Relaxed surfaces of Zn8Se7S (F-43m)

Miller indices refer to the conventional cell with roughly a = 11.4 Å. A slab's termination, or an adsorbate's site, needn't be the most stable one. Unless it was free, the lattice is the bulk crystal's, which may come from another functional.

A (110) slab (2 S, 14 Se and 16 Zn atoms), relaxed in RPBE with the first 16 atoms held:
32
Lattice="8.1626 0 0 0 11.5437 0 0 0 20.1161" pbc="T T F"
Se 0 0.005 9.065
S 4.081 0 9.065
Zn 2.095 1.405 9.065
Zn 6.068 1.405 9.065
Se 0 5.767 9.065
Se 4.081 5.772 9.065
Zn 2.036 7.218 9.065
Zn 6.126 7.218 9.065
Se 2.037 2.886 11.102
Se 6.125 2.886 11.102
Zn 4.081 4.326 11.11
Se 2.044 8.658 11.109
Se 6.119 8.658 11.109
Zn 0 10.098 11.101
Zn 4.081 10.139 11.051
Zn 0 4.367 11.16
Se 2.05 2.697 6.91
Se 6.112 2.697 6.91
Se 2.068 8.54 6.923
Se 6.095 8.54 6.923
Zn 0 3.85 7.523
Zn 4.081 3.883 7.499
Zn 0 9.659 7.501
Zn 4.081 9.743 7.568
Zn 2.034 1.006 12.677
Zn 6.128 1.006 12.677
Zn 2.013 6.751 12.665
Zn 6.15 6.751 12.665
S 0 5.691 13.121
Se 4.081 11.376 13.236
Se 4.081 5.615 13.277
Se 0 11.378 13.277

A (110) slab (2 S, 14 Se and 16 Zn atoms), relaxed in RPBE with the first 16 atoms held:
32
Lattice="8.1626 0 0 0 11.5437 0 0 0 20.1161" pbc="T T F"
Se 2.05 2.697 5.66
Se 6.112 2.697 5.66
Se 2.068 8.54 5.673
Se 6.095 8.54 5.673
Zn 4.081 3.883 6.249
Zn 0 3.85 6.273
Zn 0 9.659 6.251
Zn 4.081 9.743 6.318
Se 0 0.005 7.815
S 4.081 0 7.815
Zn 2.095 1.405 7.815
Zn 6.068 1.405 7.815
Se 0 5.767 7.815
Se 4.081 5.772 7.815
Zn 2.036 7.218 7.815
Zn 6.126 7.218 7.815
Se 2.045 2.897 9.865
Se 6.118 2.897 9.865
Se 2.047 8.691 9.861
Se 6.116 8.691 9.861
Zn 4.081 10.216 9.898
Zn 0 4.391 9.971
Zn 4.081 4.393 9.98
Zn 0 10.17 9.968
Zn 2.007 6.813 11.434
Zn 6.156 6.813 11.434
Zn 2.034 1.063 11.475
Zn 6.128 1.063 11.475
S 0 5.738 11.906
Se 4.081 5.692 12.096
Se 0 11.441 12.114
Se 4.081 11.435 12.066

A (110) slab (2 S, 14 Se and 16 Zn atoms), relaxed in RPBE with the first 16 atoms held:
32
Lattice="8.1626 0 0 0 11.5437 0 0 0 20.1161" pbc="T T F"
Se 4.081 5.615 5.589
Se 0 11.378 5.589
Se 4.081 11.376 5.631
S 0 5.691 5.746
Zn 2.034 1.006 6.189
Zn 6.128 1.006 6.189
Zn 2.013 6.751 6.201
Zn 6.15 6.751 6.201
Zn 0 4.367 7.706
Se 2.037 2.886 7.764
Se 6.125 2.886 7.764
Zn 4.081 4.326 7.756
Se 2.044 8.658 7.757
Se 6.119 8.658 7.757
Zn 0 10.098 7.765
Zn 4.081 10.139 7.815
Se 0 0.032 9.791
S 4.081 0.031 9.766
Se 0 5.783 9.821
Se 4.081 5.792 9.815
Zn 2.101 1.457 9.897
Zn 6.062 1.457 9.897
Zn 2.036 7.286 9.923
Zn 6.126 7.286 9.923
Zn 4.081 9.822 11.307
Zn 0 3.894 11.377
Zn 4.081 3.932 11.395
Zn 0 9.735 11.391
Se 2.053 2.744 12.022
Se 6.11 2.744 12.022
Se 2.072 8.63 12.013
Se 6.091 8.63 12.013

A (110) slab with H added as an adsorbate (1 H, 2 S, 14 Se and 16 Zn atoms), relaxed in RPBE with the first 16 atoms held:
33
Lattice="8.1626 0 0 0 11.5437 0 0 0 20.1161" pbc="T T F"
Se 2.05 2.697 5.66
Se 6.112 2.697 5.66
Se 2.068 8.54 5.673
Se 6.095 8.54 5.673
Zn 4.081 3.883 6.249
Zn 0 3.85 6.273
Zn 0 9.659 6.251
Zn 4.081 9.743 6.318
Se 0 0.005 7.815
S 4.081 0 7.815
Zn 2.095 1.405 7.815
Zn 6.068 1.405 7.815
Se 0 5.767 7.815
Se 4.081 5.772 7.815
Zn 2.036 7.218 7.815
Zn 6.126 7.218 7.815
Zn 8.16 4.264 9.837
Se 2.066 2.872 9.896
Se 6.091 2.872 9.897
Se 2.056 8.703 9.866
Se 6.105 8.701 9.867
Zn 4.08 10.245 9.872
Zn 4.078 4.419 9.988
Zn 8.161 10.189 9.977
Zn 2.028 1.016 11.49
Zn 6.13 1.014 11.487
Zn 2.226 7.001 11.601
Zn 5.927 6.994 11.599
S 8.161 5.939 11.714
Se 4.079 11.404 12.083
Se 4.075 5.605 12.231
Se 8.161 11.406 12.156
H 0.005 5.134 12.804

A (110) slab with H added as an adsorbate (1 H, 2 S, 14 Se and 16 Zn atoms), relaxed in RPBE with the first 16 atoms held:
33
Lattice="8.1626 0 0 0 11.5437 0 0 0 20.1161" pbc="T T F"
Se 2.05 2.697 5.66
Se 6.112 2.697 5.66
Se 2.068 8.54 5.673
Se 6.095 8.54 5.673
Zn 4.081 3.883 6.249
Zn 0 3.85 6.273
Zn 0 9.659 6.251
Zn 4.081 9.743 6.318
Se 0 0.005 7.815
S 4.081 0 7.815
Zn 2.095 1.405 7.815
Zn 6.068 1.405 7.815
Se 0 5.767 7.815
Se 4.081 5.772 7.815
Zn 2.036 7.218 7.815
Zn 6.126 7.218 7.815
Zn 4.08 10.098 9.752
Se 2.038 2.902 9.882
Se 6.126 2.906 9.877
Se 2.029 8.673 9.89
Se 6.13 8.672 9.889
Zn 0.003 4.426 9.958
Zn 4.08 4.422 9.992
Zn 8.16 10.18 9.965
Zn 2.005 6.792 11.472
Zn 6.158 6.79 11.471
Zn 1.773 1.248 11.645
Zn 6.375 1.232 11.617
Se 4.074 0.159 11.84
S 0 5.715 11.935
Se 4.081 5.681 12.138
Se 8.155 11.318 12.241
H 4.072 10.696 12.935

A (110) slab with H added as an adsorbate (1 H, 2 S, 14 Se and 16 Zn atoms), relaxed in RPBE with the first 16 atoms held:
33
Lattice="8.1626 0 0 0 11.5437 0 0 0 20.1161" pbc="T T F"
Se 2.05 2.697 5.66
Se 6.112 2.697 5.66
Se 2.068 8.54 5.673
Se 6.095 8.54 5.673
Zn 4.081 3.883 6.249
Zn 0 3.85 6.273
Zn 0 9.659 6.251
Zn 4.081 9.743 6.318
Se 0 0.005 7.815
S 4.081 0 7.815
Zn 2.095 1.405 7.815
Zn 6.068 1.405 7.815
Se 0 5.767 7.815
Se 4.081 5.772 7.815
Zn 2.036 7.218 7.815
Zn 6.126 7.218 7.815
Se 2.05 2.93 9.838
Zn 0.011 10.06 9.842
Se 6.115 2.853 9.92
Se 2.071 8.666 9.881
Se 6.1 8.682 9.888
Zn 4.09 10.251 9.9
Zn 4.132 4.401 9.954
Zn 8.108 4.399 9.972
Zn 2.207 1.125 11.412
Zn 2.007 6.769 11.44
Zn 6.151 6.788 11.459
Se 8.127 0.153 11.875
S 8.157 5.718 11.928
Zn 5.799 1.477 12.019
Se 4.083 5.66 12.107
Se 4.007 11.344 12.165
H 0.26 10.749 12.981

A (110) slab with H added as an adsorbate (1 H, 2 S, 14 Se and 16 Zn atoms), relaxed in RPBE with the first 16 atoms held:
33
Lattice="8.1626 0 0 0 11.5437 0 0 0 20.1161" pbc="T T F"
Se 4.081 5.615 5.589
Se 0 11.378 5.589
Se 4.081 11.376 5.631
S 0 5.691 5.746
Zn 2.034 1.006 6.189
Zn 6.128 1.006 6.189
Zn 2.013 6.751 6.201
Zn 6.15 6.751 6.201
Zn 0 4.367 7.706
Se 2.037 2.886 7.764
Se 6.125 2.886 7.764
Zn 4.081 4.326 7.756
Se 2.044 8.658 7.757
Se 6.119 8.658 7.757
Zn 0 10.098 7.765
Zn 4.081 10.139 7.815
S 4.073 0.066 9.74
Se 4.054 5.764 9.836
Zn 6.116 7.166 9.795
Zn 2.046 1.469 9.875
Zn 6.118 1.464 9.899
Se 0.021 5.775 9.85
Zn 2.031 7.329 9.94
Se 0.004 11.521 9.854
Zn 3.913 9.89 11.242
Zn 4.074 3.893 11.413
Zn 8.159 3.875 11.408
Se 6.14 8.864 11.766
Se 2.043 2.712 12.038
Se 6.109 2.724 12.048
Zn 0.312 10.138 11.96
Se 2.178 8.548 12.131
H 5.781 7.976 12.901

A (110) slab with H added as an adsorbate (1 H, 2 S, 14 Se and 16 Zn atoms), relaxed in RPBE with the first 16 atoms held:
33
Lattice="8.1626 0 0 0 11.5437 0 0 0 20.1161" pbc="T T F"
Se 4.081 5.615 5.589
Se 0 11.378 5.589
Se 4.081 11.376 5.631
S 0 5.691 5.746
Zn 2.034 1.006 6.189
Zn 6.128 1.006 6.189
Zn 2.013 6.751 6.201
Zn 6.15 6.751 6.201
Zn 0 4.367 7.706
Se 2.037 2.886 7.764
Se 6.125 2.886 7.764
Zn 4.081 4.326 7.756
Se 2.044 8.658 7.757
Se 6.119 8.658 7.757
Zn 0 10.098 7.765
Zn 4.081 10.139 7.815
S 4.139 0.014 9.768
Se 8.034 5.714 9.843
Se 0.073 11.478 9.837
Zn 2.11 1.425 9.879
Zn 6.134 1.419 9.881
Se 3.961 5.858 9.857
Zn 1.807 7.304 9.882
Zn 6.041 7.298 9.916
Zn 0.362 9.443 11.32
Zn 8.139 3.81 11.385
Zn 4.067 3.943 11.37
Zn 4.395 10.063 11.543
Se 2.056 2.718 12.011
Se 6.068 2.702 12.015
Se 6.257 8.59 12.02
Se 2.341 9.919 12.961
H 2.575 8.504 13.328

A (110) slab with H added as an adsorbate (1 H, 2 S, 14 Se and 16 Zn atoms, net moment 1 μB), relaxed in RPBE with the first 16 atoms held:
33
Lattice="8.1626 0 0 0 11.5437 0 0 0 20.1161" pbc="T T F"
Se 4.081 5.615 5.589
Se 0 11.378 5.589
Se 4.081 11.376 5.631
S 0 5.691 5.746
Zn 2.034 1.006 6.189
Zn 6.128 1.006 6.189
Zn 2.013 6.751 6.201
Zn 6.15 6.751 6.201
Zn 0 4.367 7.706
Se 2.037 2.886 7.764
Se 6.125 2.886 7.764
Zn 4.081 4.326 7.756
Se 2.044 8.658 7.757
Se 6.119 8.658 7.757
Zn 0 10.098 7.765
Zn 4.081 10.139 7.815
S 4.141 0.011 9.77
Se 8.039 5.714 9.836
Se 0.073 11.474 9.84
Zn 2.106 1.42 9.882
Zn 6.134 1.412 9.883
Se 3.944 5.871 9.853
Zn 1.78 7.34 9.896
Zn 6.039 7.293 9.922
Zn 0.401 9.422 11.318
Zn 8.145 3.82 11.384
Zn 4.064 3.95 11.354
Zn 4.405 10.054 11.547
Se 2.058 2.721 12.009
Se 6.07 2.714 12.004
Se 6.275 8.59 12.021
Se 2.346 9.975 12.971
H 2.573 8.58 13.418
